Relaxed structures from a DFT study of interstitial H at the Si core of the basal 90° Shockley partial in SiC (P63mc)

They can include metastable forms and reference structures, such as a clean host or a free molecule. Learned potentials proposed many of the starting structures, and made any amorphous part.

The defect in the dipole's cell (C448HSi448, charge -1), relaxed in r2SCAN:
897
Lattice="19.5527 -20.1928 -1.5565 17.7566 20.1928 1.5522 0 0 12.3107" pbc="T T T"
Si 8.974 -2.387 -0.184
C 8.889 -5.506 -0.063
C 17.592 -17.965 -0.01
Si 19.376 -17.342 -0.007
C 19.459 -15.448 -0.009
Si 15.94 -14.798 -0.012
Si 21.245 -14.823 -0.01
C 15.971 -12.905 -0.011
C 21.285 -12.919 -0.012
Si 14.205 -12.277 -0.013
Si 19.512 -12.288 -0.011
Si 24.853 -12.306 -0.019
C 14.204 -10.402 -0.013
C 19.521 -10.395 -0.011
C 24.866 -10.394 -0.014
Si 12.428 -9.794 -0.015
Si 17.741 -9.767 -0.011
Si 23.084 -9.751 -0.012
Si 28.433 -9.754 -0.016
C 12.411 -7.918 -0.02
C 17.719 -7.873 -0.01
C 23.077 -7.841 -0.009
C 28.443 -7.826 -0.01
Si 8.883 -7.356 -0.036
Si 14.17 -7.285 -0.012
Si 19.489 -7.24 -0.008
Si 24.86 -7.19 -0.009
Si 30.237 -7.199 -0.017
C 14.128 -5.407 -0.008
C 19.434 -5.35 -0.006
C 24.832 -5.279 -0.003
C 30.268 -5.286 -0.02
Si 10.644 -4.889 -0.019
Si 5.41 -4.814 -0.021
Si 15.872 -4.749 -0.005
Si 21.199 -4.704 -0.007
Si 32.095 -4.696 -0.01
Si 26.624 -4.6 0.022
C 10.652 -3.057 -0.008
C 5.494 -2.927 -0.018
C 15.77 -2.858 0.003
C 21.079 -2.81 -0.009
C 32.197 -2.806 -0.013
Si 13.986 -2.255 0.004
Si 3.794 -2.238 0.011
Si 19.261 -2.198 -0.004
Si 24.656 -2.105 0.015
Si 30.424 -2.1 -0.017
C 13.779 -0.367 0.028
C 19.042 -0.313 -0.002
C 36.027 -0.305 -0.003
C 26.569 -2.668 0.066
C 4.06 -0.345 0.073
Si 5.934 0.244 0.123
Si 11.987 0.229 0.071
Si 9.404 0.204 1.202
C 8.073 -3.029 1.363
C 8.966 2.096 1.414
C 20.239 -17.979 1.536
C 22.122 -15.464 1.53
C 16.809 -15.433 1.527
Si 18.585 -14.809 1.528
Si 23.92 -14.848 1.523
C 13.324 -12.885 1.526
C 18.624 -12.912 1.527
C 23.954 -12.936 1.522
Si 16.855 -12.284 1.527
Si 22.178 -12.293 1.526
C 11.548 -10.413 1.524
C 16.859 -10.399 1.527
C 22.191 -10.392 1.527
C 27.54 -10.404 1.522
Si 9.772 -9.811 1.52
Si 15.083 -9.779 1.527
Si 20.408 -9.761 1.529
Si 25.761 -9.748 1.525
C 9.764 -7.945 1.51
C 15.062 -7.894 1.526
C 20.391 -7.86 1.53
C 25.763 -7.826 1.529
Si 11.529 -7.328 1.525
Si 16.823 -7.258 1.529
Si 22.167 -7.222 1.53
Si 27.55 -7.176 1.532
C 6.258 -5.457 1.515
C 11.508 -5.465 1.529
C 16.77 -5.372 1.533
C 22.117 -5.327 1.532
C 27.559 -5.257 1.54
Si 8.03 -4.878 1.457
Si 13.24 -4.789 1.53
Si 18.524 -4.726 1.533
Si 23.892 -4.669 1.532
Si 29.391 -4.643 1.532
C 2.895 -2.872 1.542
C 13.165 -2.897 1.543
C 18.407 -2.833 1.536
C 23.769 -2.776 1.533
C 29.467 -2.752 1.532
Si 6.374 -2.358 1.527
Si 11.395 -2.311 1.526
Si 16.606 -2.217 1.543
Si 21.931 -2.172 1.534
Si 33.137 -2.173 1.532
C 21.67 -0.291 1.531
C 33.413 -0.285 1.526
H 26.297 0.047 1.529
Si 19.878 0.328 1.539
Si 35.189 0.334 1.538
Si 30 0.384 1.497
Si 24.936 0.492 1.525
C 19.714 2.221 1.542
C 30.094 2.29 1.543
Si 5.183 2.798 1.545
Si 10.75 2.759 1.516
Si 16.148 2.822 1.546
Si 21.46 2.864 1.541
Si 31.865 2.89 1.536
C 5.25 4.699 1.536
C 10.686 4.662 1.531
C 16.063 4.713 1.542
C 21.39 4.749 1.543
C 31.926 4.78 1.54
Si 7.056 5.311 1.509
Si 12.467 5.318 1.54
Si 17.834 5.355 1.542
Si 23.144 5.398 1.545
Si 28.419 5.45 1.542
C 7.078 7.233 1.527
C 12.442 7.228 1.541
C 17.795 7.25 1.542
C 23.115 7.279 1.543
C 28.42 7.319 1.541
Si 10.654 7.858 1.538
Si 16.011 7.87 1.543
Si 21.34 7.885 1.542
Si 26.648 7.911 1.543
C 10.657 9.775 1.542
C 16.007 9.764 1.544
C 21.328 9.763 1.541
C 26.642 9.774 1.535
Si 14.229 10.403 1.544
Si 19.558 10.395 1.543
Si 24.867 10.38 1.538
C 24.865 12.249 1.534
C 14.253 12.307 1.547
C 19.573 12.285 1.544
Si 16.042 12.929 1.547
Si 21.348 12.897 1.542
C 16.101 14.821 1.55
C 21.392 14.779 1.543
Si 27.674 -2.051 1.57
C 11.153 -0.421 1.593
C 1.354 -0.317 1.554
C 16.383 -0.331 1.56
Si 3.157 0.303 1.57
Si 14.564 0.285 1.584
C 3.357 2.195 1.552
C 14.376 2.178 1.551
C 24.909 2.345 1.552
Si 26.662 2.944 1.57
C 26.659 4.821 1.561
Si 17.896 15.449 1.55
C 18.015 17.344 1.557
Si 16.266 17.994 1.554
C 28.204 -0.209 1.65
C 6.747 -0.523 1.759
C 8.278 -0.527 2.473
Si 8.809 -2.358 2.906
Si 8.883 -7.343 3.044
C 8.879 -5.481 3.019
Si 10.618 -4.833 3.049
C 30.844 -0.245 3.031
Si 7.941 2.721 2.973
C 7.954 4.644 3.027
C 17.58 -17.965 3.069
Si 19.368 -17.342 3.072
C 19.455 -15.448 3.068
Si 15.948 -14.786 3.067
Si 21.241 -14.822 3.067
C 15.976 -12.899 3.067
C 21.283 -12.919 3.065
Si 14.206 -12.282 3.067
Si 19.51 -12.288 3.067
Si 24.855 -12.308 3.058
C 14.206 -10.407 3.066
C 19.52 -10.396 3.067
C 24.867 -10.395 3.064
Si 12.431 -9.799 3.062
Si 17.74 -9.768 3.067
Si 23.084 -9.752 3.066
Si 28.433 -9.753 3.063
C 12.417 -7.928 3.058
C 17.718 -7.875 3.068
C 23.076 -7.842 3.069
C 28.442 -7.824 3.071
Si 14.172 -7.286 3.063
Si 19.487 -7.241 3.069
Si 24.859 -7.191 3.068
Si 30.236 -7.198 3.075
C 14.131 -5.408 3.065
C 19.432 -5.352 3.072
C 24.83 -5.281 3.069
C 30.266 -5.285 3.084
Si 5.411 -4.819 3.065
Si 15.872 -4.747 3.072
Si 21.197 -4.706 3.072
Si 32.093 -4.693 3.075
Si 26.621 -4.6 3.064
C 5.499 -2.941 3.073
C 10.575 -2.938 3.057
C 15.767 -2.854 3.08
C 21.073 -2.814 3.074
C 32.193 -2.801 3.08
C 26.563 -2.663 3.053
Si 3.789 -2.248 3.082
Si 13.977 -2.248 3.087
Si 19.257 -2.198 3.077
Si 24.65 -2.115 3.056
Si 30.421 -2.101 3.07
C 13.694 -0.366 3.141
C 3.977 -0.35 3.112
C 19.031 -0.314 3.076
C 24.256 -0.254 3.074
C 36.025 -0.303 3.088
Si 5.768 0.241 3.147
Si 0.516 0.32 3.1
Si 17.236 0.311 3.087
Si 22.477 0.352 3.087
Si 32.584 0.358 3.06
C 6.07 2.132 3.068
C 11.659 2.121 3.087
C 17.061 2.205 3.083
C 22.335 2.246 3.086
C 32.717 2.255 3.077
C 27.529 2.37 3.124
Si 2.49 2.832 3.095
Si 13.449 2.784 3.09
Si 18.817 2.843 3.08
Si 24.064 2.919 3.098
Si 34.489 2.868 3.078
Si 29.28 2.988 3.079
C 13.374 4.682 3.081
C 18.735 4.73 3.08
C 24.024 4.792 3.092
C 29.299 4.845 3.076
Si 9.758 5.282 3.065
Si 15.154 5.336 3.083
Si 20.496 5.373 3.08
Si 25.783 5.431 3.091
Si 31.069 5.429 3.078
C 9.757 7.211 3.075
C 15.12 7.239 3.082
C 20.46 7.262 3.08
C 25.766 7.303 3.083
Si 7.978 7.868 3.069
Si 13.332 7.863 3.082
Si 18.681 7.878 3.081
Si 23.993 7.898 3.081
Si 29.307 7.913 3.079
C 13.331 9.768 3.083
C 18.671 9.764 3.081
C 23.982 9.767 3.077
Si 11.553 10.423 3.081
Si 16.898 10.399 3.083
Si 22.211 10.388 3.079
C 11.57 12.345 3.085
C 16.92 12.296 3.085
C 22.217 12.269 3.08
Si 18.701 12.917 3.084
Si 23.991 12.866 3.072
Si 13.369 12.951 3.086
C 13.42 14.845 3.089
C 18.757 14.806 3.087
Si 20.542 15.426 3.085
Si 15.229 15.466 3.089
C 15.346 17.36 3.093
Si 18.917 17.979 3.097
Si 11.817 0.22 3.188
Si 27.878 0.555 3.376
Si 8.34 0.214 4.294
C 8.059 -3.008 4.496
Si 29.964 0.532 4.472
C 8.795 2.083 4.503
C 20.234 -17.978 4.61
Si 22.038 -17.359 4.612
C 22.121 -15.463 4.604
C 16.805 -15.436 4.607
Si 18.582 -14.812 4.608
Si 23.919 -14.847 4.597
C 13.321 -12.893 4.605
C 18.623 -12.914 4.606
C 23.954 -12.936 4.597
Si 16.854 -12.284 4.607
Si 22.178 -12.293 4.603
C 11.549 -10.413 4.6
C 16.859 -10.399 4.606
C 22.191 -10.393 4.605
C 27.539 -10.405 4.599
Si 9.772 -9.812 4.595
Si 15.082 -9.778 4.604
Si 20.408 -9.761 4.606
Si 25.76 -9.748 4.603
C 9.765 -7.947 4.582
C 15.061 -7.892 4.604
C 20.391 -7.86 4.608
C 25.761 -7.825 4.607
Si 11.528 -7.325 4.588
Si 16.822 -7.258 4.607
Si 22.168 -7.221 4.608
Si 27.544 -7.168 4.609
C 6.259 -5.464 4.597
C 11.506 -5.46 4.582
C 16.769 -5.372 4.61
C 22.12 -5.326 4.61
C 27.533 -5.234 4.617
Si 8.021 -4.87 4.556
Si 13.247 -4.799 4.604
Si 18.523 -4.726 4.612
Si 23.899 -4.669 4.61
Si 29.34 -4.592 4.607
C 2.897 -2.866 4.623
C 13.18 -2.919 4.614
C 18.406 -2.833 4.616
C 23.793 -2.774 4.61
C 29.338 -2.621 4.604
Si 11.414 -2.365 4.627
Si 6.379 -2.299 4.609
Si 16.607 -2.217 4.619
Si 21.934 -2.173 4.613
Si 33.134 -2.171 4.613
C 1.37 -0.317 4.648
C 16.396 -0.331 4.627
C 21.638 -0.297 4.61
C 33.376 -0.282 4.619
Si 14.589 0.287 4.642
Si 19.86 0.327 4.618
Si 35.169 0.336 4.624
Si 25.077 0.383 4.604
C 3.372 2.189 4.637
C 14.392 2.181 4.624
C 19.705 2.221 4.62
C 24.948 2.283 4.626
C 30.138 2.386 4.616
Si 10.681 2.686 4.599
Si 5.203 2.784 4.629
Si 16.155 2.825 4.623
Si 21.45 2.866 4.62
Si 31.889 2.929 4.617
C 10.653 4.621 4.611
C 5.257 4.689 4.616
C 16.067 4.715 4.62
C 21.385 4.752 4.62
C 26.658 4.829 4.635
C 31.94 4.805 4.617
Si 7.063 5.298 4.588
Si 12.45 5.298 4.617
Si 17.837 5.357 4.62
Si 23.137 5.411 4.62
Si 28.424 5.438 4.624
C 7.08 7.226 4.604
C 12.434 7.217 4.618
C 17.797 7.251 4.62
C 23.111 7.287 4.619
C 28.423 7.311 4.62
Si 10.652 7.859 4.615
Si 16.012 7.871 4.62
Si 21.338 7.888 4.619
Si 26.649 7.908 4.618
C 10.657 9.776 4.619
C 16.007 9.765 4.621
C 21.326 9.765 4.619
C 26.643 9.771 4.611
Si 14.23 10.406 4.622
Si 19.557 10.395 4.621
Si 24.868 10.381 4.614
C 14.253 12.31 4.625
C 19.572 12.285 4.622
C 24.867 12.253 4.61
Si 16.042 12.93 4.625
Si 21.347 12.896 4.62
C 16.101 14.823 4.628
C 21.391 14.778 4.622
Si 17.896 15.45 4.628
C 18.014 17.347 4.635
Si 16.264 17.995 4.634
Si 27.368 -2.048 4.651
C 6.596 -0.402 4.689
C 26.861 -0.221 4.737
Si 3.185 0.298 4.671
Si 26.667 2.964 4.651
C 11.023 -0.535 4.837
C 9.482 -0.555 5.514
Si 8.974 -2.387 5.971
C 17.58 -17.966 6.145
Si 19.369 -17.344 6.149
C 19.456 -15.45 6.146
Si 15.936 -14.801 6.146
Si 21.243 -14.824 6.145
C 15.969 -12.907 6.144
C 21.284 -12.92 6.143
Si 14.203 -12.281 6.144
Si 19.511 -12.289 6.144
Si 24.853 -12.306 6.136
C 14.203 -10.404 6.142
C 19.52 -10.396 6.144
C 24.865 -10.395 6.141
Si 12.428 -9.794 6.139
Si 17.741 -9.767 6.145
Si 23.083 -9.753 6.144
Si 28.432 -9.754 6.138
C 12.411 -7.918 6.135
C 17.719 -7.874 6.145
C 23.075 -7.843 6.147
C 28.442 -7.826 6.143
Si 8.883 -7.356 6.119
Si 14.17 -7.285 6.143
Si 19.488 -7.241 6.147
Si 24.858 -7.194 6.148
Si 30.235 -7.198 6.138
C 8.89 -5.506 6.092
C 14.128 -5.407 6.147
C 19.432 -5.352 6.15
C 30.262 -5.283 6.134
Si 10.644 -4.889 6.136
Si 5.41 -4.814 6.134
Si 32.083 -4.684 6.145
C 10.652 -3.057 6.147
C 5.494 -2.927 6.137
C 32.168 -2.783 6.141
Si 30.377 -2.098 6.131
C 24.213 -0.263 6.119
C 30.651 -0.213 6.092
Si 22.47 0.349 6.141
Si 32.496 0.368 6.133
C 11.685 2.122 6.143
Si 7.952 2.725 6.091
Si 24.057 2.932 6.148
C 7.958 4.647 6.126
Si 9.758 5.286 6.145
Si 7.978 7.868 6.146
C 24.827 -5.285 6.153
Si 15.872 -4.749 6.15
Si 21.197 -4.707 6.15
Si 26.617 -4.61 6.177
C 15.77 -2.857 6.159
C 21.074 -2.814 6.153
C 26.555 -2.681 6.227
Si 13.986 -2.254 6.16
Si 3.794 -2.238 6.167
Si 19.257 -2.198 6.156
Si 24.633 -2.114 6.17
C 13.78 -0.366 6.185
C 4.062 -0.346 6.229
C 19.031 -0.313 6.165
C 36.016 -0.304 6.159
Si 11.988 0.229 6.227
Si 0.503 0.322 6.173
Si 17.227 0.311 6.173
C 6.101 2.141 6.184
C 17.058 2.204 6.165
C 22.334 2.246 6.151
C 32.699 2.255 6.158
C 27.504 2.359 6.205
Si 13.461 2.795 6.154
Si 18.816 2.842 6.162
Si 29.265 2.938 6.171
Si 34.479 2.864 6.161
C 13.379 4.689 6.156
C 18.735 4.73 6.16
C 24.022 4.803 6.151
C 29.29 4.816 6.164
Si 15.157 5.339 6.157
Si 20.496 5.373 6.16
Si 25.779 5.443 6.165
Si 31.06 5.417 6.159
C 9.758 7.214 6.152
C 15.122 7.241 6.158
C 20.46 7.262 6.159
C 25.765 7.311 6.158
Si 13.333 7.862 6.156
Si 18.681 7.878 6.159
Si 23.992 7.901 6.157
Si 29.308 7.914 6.157
C 13.333 9.766 6.158
C 18.671 9.764 6.16
C 23.982 9.769 6.154
Si 11.555 10.419 6.159
Si 16.898 10.399 6.161
Si 22.211 10.388 6.157
C 11.575 12.335 6.163
C 16.92 12.297 6.163
C 22.217 12.268 6.157
Si 18.701 12.918 6.162
Si 23.991 12.863 6.152
Si 13.37 12.951 6.165
C 13.421 14.848 6.169
C 18.757 14.808 6.165
Si 20.542 15.429 6.164
Si 15.228 15.467 6.167
C 15.343 17.363 6.172
Si 18.919 17.98 6.178
Si 5.935 0.244 6.279
Si 27.153 0.541 6.467
Si 9.405 0.204 7.358
C 8.073 -3.029 7.518
Si 8.03 -4.879 7.612
Si 25.077 0.535 7.566
C 8.966 2.096 7.569
C 20.237 -17.98 7.689
C 22.122 -15.465 7.685
C 16.806 -15.436 7.683
Si 18.582 -14.811 7.684
Si 23.92 -14.849 7.677
C 13.325 -12.886 7.683
C 18.623 -12.913 7.683
C 23.954 -12.937 7.677
Si 16.854 -12.285 7.682
Si 22.178 -12.294 7.681
C 11.548 -10.411 7.679
C 16.859 -10.399 7.682
C 22.191 -10.393 7.683
C 27.54 -10.404 7.677
Si 9.772 -9.811 7.676
Si 15.082 -9.779 7.681
Si 20.407 -9.762 7.684
Si 25.76 -9.749 7.68
C 9.764 -7.945 7.665
C 15.061 -7.895 7.68
C 20.39 -7.862 7.686
C 25.762 -7.829 7.685
Si 11.529 -7.328 7.68
Si 16.822 -7.258 7.684
Si 22.166 -7.224 7.686
Si 27.549 -7.18 7.687
C 6.258 -5.457 7.671
C 11.508 -5.466 7.684
C 16.769 -5.372 7.688
C 22.116 -5.33 7.689
C 27.557 -5.264 7.695
Si 13.24 -4.789 7.685
Si 18.524 -4.727 7.69
Si 23.891 -4.672 7.691
Si 29.387 -4.646 7.689
C 2.894 -2.872 7.697
C 13.165 -2.897 7.698
C 18.406 -2.834 7.695
C 23.769 -2.78 7.695
C 29.455 -2.754 7.692
Si 6.375 -2.358 7.682
Si 11.395 -2.312 7.682
Si 16.605 -2.217 7.7
Si 21.933 -2.173 7.693
Si 33.115 -2.169 7.69
Si 27.657 -2.087 7.734
C 11.153 -0.421 7.748
C 1.355 -0.318 7.708
C 16.381 -0.332 7.72
C 21.676 -0.292 7.696
C 33.35 -0.279 7.673
Si 3.157 0.303 7.724
Si 14.563 0.285 7.742
Si 19.882 0.328 7.702
Si 35.155 0.335 7.689
Si 29.926 0.388 7.709
C 3.357 2.195 7.707
C 14.376 2.178 7.707
C 19.716 2.221 7.699
C 30.078 2.282 7.711
C 24.899 2.387 7.697
Si 5.183 2.798 7.7
Si 10.75 2.759 7.671
Si 16.148 2.822 7.703
Si 21.463 2.864 7.696
Si 31.852 2.886 7.704
Si 26.648 3.006 7.733
C 5.25 4.699 7.691
C 10.686 4.662 7.686
C 16.063 4.713 7.699
C 21.391 4.75 7.698
C 31.92 4.776 7.698
C 26.657 4.86 7.709
Si 7.056 5.311 7.664
Si 12.467 5.318 7.695
Si 17.835 5.356 7.699
Si 23.144 5.403 7.701
Si 28.425 5.452 7.7
C 7.078 7.233 7.682
C 12.442 7.228 7.696
C 17.796 7.251 7.698
C 23.115 7.283 7.698
C 28.424 7.321 7.694
Si 10.653 7.858 7.693
Si 16.011 7.871 7.698
Si 21.34 7.886 7.697
Si 26.649 7.913 7.696
C 10.657 9.776 7.697
C 16.006 9.765 7.699
C 21.328 9.764 7.696
C 26.643 9.776 7.689
Si 14.229 10.404 7.699
Si 19.558 10.395 7.698
Si 24.867 10.38 7.693
C 24.866 12.249 7.689
C 14.253 12.309 7.702
C 19.573 12.286 7.7
Si 16.041 12.931 7.702
Si 21.348 12.897 7.697
C 16.099 14.824 7.706
C 21.392 14.779 7.698
Si 17.894 15.45 7.706
C 18.01 17.346 7.713
Si 16.26 17.995 7.711
C 28.146 -0.245 7.799
C 6.748 -0.523 7.915
C 8.279 -0.527 8.628
Si 8.809 -2.358 9.062
Si 7.941 2.721 9.128
C 17.584 -17.966 9.221
Si 19.37 -17.342 9.225
C 19.456 -15.448 9.223
Si 15.946 -14.788 9.223
Si 21.242 -14.822 9.222
C 15.977 -12.899 9.222
C 21.283 -12.919 9.22
Si 14.207 -12.28 9.222
Si 19.51 -12.288 9.222
Si 24.855 -12.308 9.214
C 14.206 -10.405 9.22
C 19.52 -10.396 9.223
C 24.867 -10.396 9.219
Si 12.43 -9.798 9.218
Si 17.74 -9.768 9.222
Si 23.084 -9.753 9.221
Si 28.433 -9.754 9.219
C 12.417 -7.928 9.214
C 17.718 -7.875 9.223
C 23.076 -7.843 9.224
C 28.442 -7.826 9.227
Si 8.882 -7.343 9.199
Si 14.172 -7.286 9.218
Si 19.488 -7.242 9.225
Si 24.859 -7.194 9.224
Si 30.236 -7.198 9.231
C 8.879 -5.481 9.175
C 14.131 -5.408 9.22
C 19.432 -5.352 9.228
C 24.831 -5.286 9.225
C 30.265 -5.285 9.24
Si 5.411 -4.819 9.22
Si 10.618 -4.833 9.205
Si 15.871 -4.748 9.227
Si 21.198 -4.706 9.228
Si 32.091 -4.693 9.232
Si 26.623 -4.613 9.223
C 5.499 -2.941 9.228
C 10.575 -2.938 9.212
C 15.765 -2.854 9.236
C 21.075 -2.815 9.232
C 32.188 -2.804 9.239
C 26.57 -2.687 9.213
Si 3.789 -2.248 9.236
Si 13.976 -2.249 9.242
Si 19.26 -2.199 9.234
Si 24.679 -2.108 9.202
Si 30.416 -2.093 9.239
C 19.038 -0.315 9.235
C 36.017 -0.304 9.229
C 24.391 -0.23 9.171
C 30.781 -0.246 9.235
Si 0.511 0.32 9.248
Si 17.24 0.311 9.245
Si 22.551 0.359 9.209
Si 32.532 0.353 9.236
C 6.07 2.132 9.223
C 11.658 2.121 9.242
C 17.064 2.205 9.239
C 22.347 2.248 9.236
C 32.708 2.25 9.237
Si 2.489 2.831 9.249
Si 13.449 2.784 9.246
Si 18.821 2.843 9.236
Si 34.481 2.864 9.236
C 7.954 4.644 9.182
C 13.374 4.682 9.236
C 18.737 4.73 9.236
C 24.026 4.803 9.249
C 29.297 4.843 9.234
Si 9.757 5.282 9.22
Si 15.154 5.336 9.238
Si 20.498 5.373 9.237
Si 25.78 5.449 9.249
Si 31.065 5.426 9.238
C 9.757 7.211 9.23
C 15.12 7.239 9.237
C 20.461 7.262 9.236
C 25.765 7.316 9.238
Si 7.978 7.868 9.225
Si 13.331 7.863 9.237
Si 18.682 7.878 9.236
Si 23.992 7.902 9.237
Si 29.309 7.915 9.234
C 13.331 9.768 9.238
C 18.672 9.764 9.237
C 23.981 9.77 9.233
Si 11.552 10.424 9.236
Si 16.898 10.399 9.238
Si 22.211 10.389 9.235
C 11.569 12.347 9.24
C 16.92 12.296 9.24
C 22.217 12.27 9.235
Si 18.701 12.917 9.239
Si 23.991 12.866 9.228
Si 13.367 12.954 9.239
C 18.757 14.807 9.242
C 13.415 14.852 9.241
Si 20.542 15.427 9.24
Si 15.223 15.47 9.244
C 15.332 17.367 9.246
C 13.692 -0.366 9.298
C 3.978 -0.35 9.266
Si 5.768 0.241 9.302
Si 11.816 0.22 9.344
C 27.5 2.408 9.264
Si 24.068 2.929 9.25
Si 29.267 2.972 9.252
Si 18.917 17.979 9.251
Si 27.849 0.58 9.467
Si 8.34 0.214 10.449
C 9.765 -7.947 10.738
Si 11.527 -7.326 10.744
C 11.506 -5.46 10.737
Si 8.021 -4.87 10.711
C 8.059 -3.008 10.652
C 21.691 -0.293 10.744
C 8.795 2.083 10.659
Si 7.063 5.298 10.744
C 20.237 -17.978 10.764
Si 22.04 -17.358 10.767
C 22.122 -15.463 10.76
C 16.81 -15.435 10.762
Si 18.585 -14.811 10.763
Si 23.92 -14.847 10.753
C 13.324 -12.886 10.761
C 18.624 -12.913 10.762
C 23.954 -12.935 10.753
Si 16.856 -12.284 10.762
Si 22.178 -12.293 10.758
C 11.549 -10.412 10.757
C 16.859 -10.398 10.762
C 22.191 -10.392 10.76
C 27.539 -10.406 10.755
Si 9.772 -9.812 10.751
Si 15.083 -9.777 10.759
Si 20.408 -9.76 10.761
Si 25.761 -9.748 10.758
C 15.061 -7.892 10.759
C 20.392 -7.859 10.763
C 25.762 -7.825 10.763
Si 16.822 -7.258 10.762
Si 22.17 -7.219 10.763
Si 27.546 -7.169 10.766
C 6.258 -5.464 10.752
C 16.769 -5.372 10.765
C 22.125 -5.322 10.765
C 27.538 -5.237 10.775
Si 13.246 -4.8 10.759
Si 18.523 -4.727 10.767
Si 23.905 -4.661 10.764
Si 29.345 -4.591 10.768
C 2.897 -2.866 10.777
C 13.179 -2.919 10.77
C 18.405 -2.835 10.771
C 23.809 -2.759 10.76
C 29.35 -2.621 10.771
Si 11.414 -2.365 10.782
Si 6.378 -2.3 10.764
Si 16.607 -2.218 10.774
Si 21.95 -2.172 10.763
Si 33.142 -2.176 10.766
Si 27.387 -2.048 10.797
C 6.596 -0.403 10.844
C 1.368 -0.318 10.797
C 16.396 -0.332 10.781
C 33.397 -0.289 10.758
C 26.878 -0.225 10.847
Si 3.184 0.298 10.823
Si 14.589 0.287 10.797
Si 19.888 0.328 10.763
Si 35.175 0.334 10.769
Si 25.138 0.403 10.768
Si 29.856 0.541 10.79
C 3.372 2.189 10.791
C 14.392 2.181 10.779
C 19.715 2.22 10.774
C 24.951 2.294 10.78
C 30.134 2.399 10.782
Si 10.68 2.686 10.755
Si 5.203 2.784 10.784
Si 16.156 2.825 10.777
Si 21.46 2.864 10.773
Si 31.883 2.922 10.777
Si 26.658 2.993 10.8
C 10.653 4.622 10.766
C 5.257 4.689 10.771
C 16.068 4.715 10.775
C 21.39 4.75 10.775
C 31.941 4.804 10.776
C 26.657 4.85 10.787
Si 12.45 5.298 10.772
Si 17.837 5.357 10.775
Si 23.141 5.411 10.78
Si 28.427 5.448 10.78
C 7.08 7.225 10.76
C 12.434 7.217 10.773
C 17.797 7.251 10.775
C 23.113 7.287 10.777
C 28.424 7.319 10.774
Si 10.652 7.859 10.77
Si 16.013 7.871 10.775
Si 21.339 7.888 10.775
Si 26.65 7.91 10.777
C 10.657 9.776 10.774
C 16.007 9.765 10.776
C 21.327 9.765 10.774
C 26.642 9.773 10.769
Si 14.23 10.406 10.776
Si 19.557 10.395 10.776
Si 24.868 10.382 10.77
C 14.253 12.31 10.777
C 19.572 12.285 10.777
C 24.867 12.253 10.766
Si 16.042 12.931 10.778
Si 21.347 12.896 10.775
C 16.1 14.823 10.78
C 21.391 14.778 10.777
Si 17.895 15.451 10.782
C 18.012 17.348 10.788
Si 16.26 17.995 10.786
C 11.022 -0.535 10.992
C 9.481 -0.555 11.669
Si 27.873 0.579 12.241
Si 7.952 2.725 12.247
C 30.815 -0.255 12.273
C 24.258 -0.246 12.281
Si 0.508 0.322 12.325
Si 17.232 0.311 12.322
Si 32.564 0.349 12.294
Si 22.491 0.353 12.289
C 6.101 2.142 12.34
C 11.685 2.122 12.298
C 17.061 2.204 12.319
C 22.341 2.247 12.31
C 32.717 2.248 12.311
C 27.504 2.404 12.337
Si 13.461 2.795 12.309
Si 18.819 2.841 12.315
Si 24.07 2.921 12.307
Si 34.488 2.864 12.314
Si 29.27 2.967 12.317
C 7.958 4.647 12.281
C 13.379 4.689 12.311
C 18.736 4.729 12.314
C 24.026 4.794 12.313
C 29.297 4.842 12.323
Si 9.758 5.286 12.3
Si 15.157 5.339 12.312
Si 20.498 5.371 12.314
Si 25.784 5.434 12.328
Si 31.065 5.427 12.314
C 9.758 7.213 12.308
C 15.122 7.241 12.313
C 20.46 7.261 12.314
C 25.767 7.306 12.318
Si 7.978 7.868 12.302
Si 13.333 7.862 12.311
Si 18.682 7.877 12.314
Si 23.994 7.899 12.315
Si 29.308 7.914 12.313
C 13.333 9.766 12.313
C 18.671 9.764 12.315
C 23.982 9.768 12.31
Si 11.555 10.418 12.314
Si 16.898 10.399 12.315
Si 22.211 10.388 12.312
C 11.576 12.333 12.318
C 16.92 12.296 12.317
C 22.217 12.268 12.312
Si 13.372 12.948 12.318
Si 18.701 12.918 12.317
Si 23.991 12.863 12.307
C 13.425 14.841 12.321
C 18.757 14.807 12.319
Si 20.542 15.429 12.319
Si 15.23 15.465 12.322
C 15.35 17.359 12.325
Si 18.919 17.979 12.331
